Relaxed structures: Ge/Si on Si0.3125Ge0.6875(110)

Each layer is strained to the substrate's lattice, and an alloy is one quasirandom cell.

Bulk Si, strained in its (110) plane (Si4), relaxed in r2SCAN+rVV10:
{"group": "Imma", "cell": {"a": 3.796, "b": 3.947, "c": 5.582}, "sites": [["Si", "4e", 0, 0.25, 0.1229]]}

A superlattice of the two layers (Ge16Si16), relaxed in r2SCAN:
32
Lattice="3.9471 0 0 0 5.582 0 0 0 31.2566" pbc="T T T"
Ge 0 0.021 0.969
Ge 1.974 4.165 0.969
Ge 0 1.384 2.999
Ge 1.974 2.802 2.999
Ge 0 0.009 5.016
Ge 1.974 4.178 5.016
Ge 0 1.387 7.03
Ge 1.974 2.799 7.03
Ge 0 0.008 9.043
Ge 1.974 4.178 9.043
Ge 0 1.387 11.057
Ge 1.974 2.8 11.057
Ge 0 0.011 13.074
Ge 1.974 4.175 13.074
Ge 0 1.374 15.104
Ge 1.974 2.812 15.104
Si 1.974 4.214 17.055
Si 0 5.555 17.055
Si 0 1.412 18.929
Si 1.974 2.775 18.929
Si 1.974 4.2 20.821
Si 0 5.569 20.821
Si 0 1.408 22.717
Si 1.974 2.779 22.717
Si 1.974 4.199 24.613
Si 0 5.57 24.613
Si 0 1.409 26.509
Si 1.974 2.778 26.508
Si 1.974 4.203 28.4
Si 0 5.566 28.4
Si 0 1.423 30.274
Si 1.974 2.764 30.274
